Relaxed point defects in HfFeAl (Cmcm)

Each is one defect in a periodic cell, named by the atoms that it adds and removes. Nearby atoms may have rearranged, and its site needn't be the most stable one. Unless it was free, the lattice is the bulk crystal's, which may come from another functional.

One Hf vacancy (Al16Fe16Hf15, net moment 25.5 μB), relaxed in r2SCAN:
47
Lattice="-5.1621 0 8.2868 -5.1621 0 -8.2868 5.1621 -8.8118 0" pbc="T T T"
Al -1.295 -8.099 -6.221
Fe -2.666 -5.866 -6.2
Al -3.881 -3.655 -6.213
Fe -5.162 -1.467 -6.202
Hf 0 -5.903 -4.737
Hf -2.588 -1.505 -4.623
Fe -2.573 -4.402 -4.165
Fe 0 -8.804 -4.146
Hf -2.562 -7.308 -3.67
Hf -5.162 -2.915 -3.65
Fe 0 -7.351 -2.089
Al -1.289 -5.151 -2.112
Al 1.289 -5.151 -2.112
Al -3.868 -5.142 -2.097
Fe -2.588 -2.954 -2.085
Al -6.457 -0.726 -2.065
Al -3.867 -0.726 -2.065
Al -1.292 -0.734 -2.076
Hf -5.162 -2.999 -0.466
Hf 0 -2.907 -0.504
Hf -2.708 -7.239 -0.446
Hf 2.708 -7.239 -0.446
Fe -2.506 -4.376 -0.017
Fe 2.506 -4.376 -0.017
Fe 0 -0.063 0.013
Fe -5.162 -0.02 -0.009
Hf 0 -5.924 0.45
Hf -7.724 -1.501 0.472
Hf -2.6 -1.501 0.472
Fe -5.162 -1.483 2.038
Al -3.867 -8.099 2.065
Al -1.291 -8.101 2.054
Al 1.291 -8.101 2.054
Fe -2.496 -5.866 2.087
Al -6.467 -3.694 2.054
Al -3.857 -3.694 2.054
Al -1.281 -3.655 2.074
Hf 0 -5.919 3.635
Hf -2.574 -1.505 3.664
Fe -2.589 -4.402 4.121
Fe -5.162 -0.029 4.126
Hf -2.6 -7.308 4.617
Hf -5.162 -2.916 4.591
Fe 0 -7.36 6.115
Al -1.294 -5.142 6.19
Fe -2.575 -2.954 6.202
Al -3.87 -0.734 6.211

One Fe vacancy (Al16Fe15Hf16, net moment 21.2 μB), relaxed in r2SCAN:
47
Lattice="-5.1621 0 8.2868 -5.1621 0 -8.2868 5.1621 -8.8118 0" pbc="T T T"
Al -1.294 -8.101 -6.252
Fe -2.567 -5.875 -6.222
Al -3.87 -3.679 -6.214
Fe -5.162 -1.472 -6.191
Hf 0 -5.93 -4.645
Hf -2.585 -1.497 -4.639
Fe 0 -8.81 -4.162
Fe -2.582 -4.406 -4.143
Hf -5.162 -2.914 -3.66
Hf -2.585 -7.315 -3.648
Fe 0 -7.352 -2.089
Al -3.87 -5.133 -2.073
Al -1.286 -5.137 -2.082
Al 1.286 -5.137 -2.082
Fe -2.567 -2.937 -2.065
Al -6.456 -0.73 -2.074
Al -3.868 -0.73 -2.074
Al -1.294 -0.71 -2.034
Hf -2.532 -7.289 -0.492
Hf 2.532 -7.289 -0.492
Hf 0 -2.959 -0.47
Hf -5.162 -2.908 -0.487
Fe -2.581 -4.406 0
Fe 2.581 -4.406 0
Fe -5.162 0 0
Hf -5.162 -5.853 0.47
Hf 0 -5.904 0.487
Hf -7.694 -1.523 0.492
Hf -2.63 -1.523 0.492
Al -3.868 -8.101 2.034
Al -1.294 -8.082 2.074
Al 1.294 -8.082 2.074
Fe -2.595 -5.875 2.065
Al -6.448 -3.675 2.082
Al -3.876 -3.675 2.082
Al -1.292 -3.679 2.073
Fe -5.162 -1.46 2.089
Hf -2.577 -1.497 3.648
Hf 0 -5.898 3.66
Fe -2.58 -4.406 4.143
Fe -5.162 -0.002 4.162
Hf -2.577 -7.315 4.639
Hf -5.162 -2.882 4.645
Fe 0 -7.339 6.191
Al -1.292 -5.133 6.214
Fe -2.595 -2.937 6.222
Al -3.868 -0.71 6.252

One Al vacancy (Al15Fe16Hf16, net moment 23.6 μB), relaxed in r2SCAN:
47
Lattice="-5.1621 0 8.2868 -5.1621 0 -8.2868 5.1621 -8.8118 0" pbc="T T T"
Al -1.215 -8.073 -6.215
Fe -2.57 -5.872 -6.215
Al -3.872 -3.688 -6.215
Fe -5.128 -1.452 -6.215
Hf 0.008 -5.892 -4.623
Hf -2.578 -1.506 -4.626
Fe 0.064 -8.779 -4.175
Fe -2.583 -4.405 -4.144
Hf -2.572 -7.308 -3.678
Hf -5.156 -2.901 -3.673
Fe 0.007 -7.349 -2.074
Al -3.873 -5.135 -2.081
Al -1.289 -5.136 -2.072
Al 1.289 -5.135 -2.063
Fe -2.585 -2.946 -2.064
Al -6.451 -0.732 -2.088
Al -3.867 -0.73 -2.068
Al -1.289 -0.732 -2.056
Hf -2.581 -7.325 -0.514
Hf 2.591 -7.308 -0.465
Hf -5.167 -2.901 -0.485
Hf 0.006 -2.901 -0.471
Fe -5.098 -8.779 0.032
Fe -0.016 -8.809 0.003
Fe -2.59 -4.425 0.004
Fe 2.579 -4.405 0
Hf -5.154 -5.892 0.479
Hf -0.012 -5.919 0.482
Hf -7.74 -1.506 0.483
Hf -2.585 -1.504 0.489
Al -1.372 -8.088 2.072
Al 1.289 -8.08 2.072
Fe -2.644 -5.906 2.072
Al -6.453 -3.676 2.072
Al -3.874 -3.67 2.072
Al -1.296 -3.683 2.072
Fe -5.174 -1.455 2.072
Hf -0.012 -5.919 3.661
Hf -2.585 -1.504 3.654
Fe -0.016 -8.809 4.14
Fe -2.59 -4.425 4.139
Hf -5.167 -2.901 4.628
Hf -2.581 -7.325 4.658
Fe 0.007 -7.349 6.218
Al -1.289 -5.136 6.216
Fe -2.585 -2.946 6.208
Al -3.867 -0.73 6.211
